Computed properties of ZnAlBSe4 (I-4)

This crystal was built from ZnAlBS4 (I-4; itself a constructed crystal) by replacing S by Se.

Structure relaxed by r2SCAN in our DFT code. Relaxed separately: the hybrid HSE06 (VASP), PBEsol (our DFT code) and LDA+U (VASP; U = 7.5 eV on Zn d).

Computing times, on virtual CPUs of a shared Intel Xeon server
Method | k-points | One run
r2SCAN (our DFT code) | 6×6×6 | 78 s on 1 CPU
PBEsol (our DFT code) | 6×6×6 | 39 s on 1 CPU
LDA+U (VASP) | 6×6×6 | not given
r2SCAN+D4 (our DFT code) | 6×6×6 | 61 s on 1 CPU
OFR2 (VASP) | 6×6×6 | not given
B1WC (VASP) | 3×3×3 | not given
HSE06 (VASP) | 3×3×3 | not given
One run is the wall time to compute the 7-atom cell from scratch, at fixed geometry with those k-points, plus any analysis of its bands, orbitals and charges, which differs between methods. Semilocal runs correct the energies, forces and stresses of B1WC (VASP) and HSE06 (VASP) for a coarse k-mesh, and a single run's time leaves them out.

The HSE06 k-mesh is coarse, which can put its gap about 0.05 eV off.

data_ZnAlBSe4
_symmetry_space_group_name_H-M 'I-4'
_symmetry_Int_Tables_number 82
_cell_length_a 5.596
_cell_length_b 5.596
_cell_length_c 9.825
_cell_angle_alpha 90
_cell_angle_beta 90
_cell_angle_gamma 90
loop_
_atom_site_label
_atom_site_fract_x
_atom_site_fract_y
_atom_site_fract_z
B1 0.5 0 0.25
Al1 0 0 0.5
Se1 0.2781 0.2295 0.1422
Zn1 0 0 0

Al has 4 Se at 2.40 Å; Zn has 4 Se at 2.45 Å; B has 4 Se at 2.08 Å.

Property | r2SCAN | HSE06 | PBEsol | LDA+U
Band gap (eV) | 2.82 | 3.26 | 2.23 | 2.35
Formation energy (eV/atom) | −0.652 | −0.655 | −0.513 | n/a
Volume per atom (Å³) | 21.97 | 22.04 | 21.48 | 20.74
Mean static permittivity | 8.5 | n/a | 9.3 | n/a
Bulk modulus (GPa) | n/a | n/a | 54 | n/a
Harmonic-mean electron mass (m_e) | 0.237 | 0.220 | 0.220 | 0.243
Harmonic-mean hole mass (m_e) | 1.00 | n/a | 0.89 | 0.85
Long-wavelength refractive index | 2.47 | n/a | 2.65 | n/a
Shear modulus (GPa) | n/a | n/a | 28 | n/a
Debye temperature from elasticity (K) | n/a | n/a | 293 | n/a
Highest TO phonon at Γ (cm⁻¹) | 574 | n/a | 584 | n/a

In r2SCAN the gap is indirect; the valence edge is mainly Se p.

At 0 K, r2SCAN finds no imaginary vibration at the zone centre.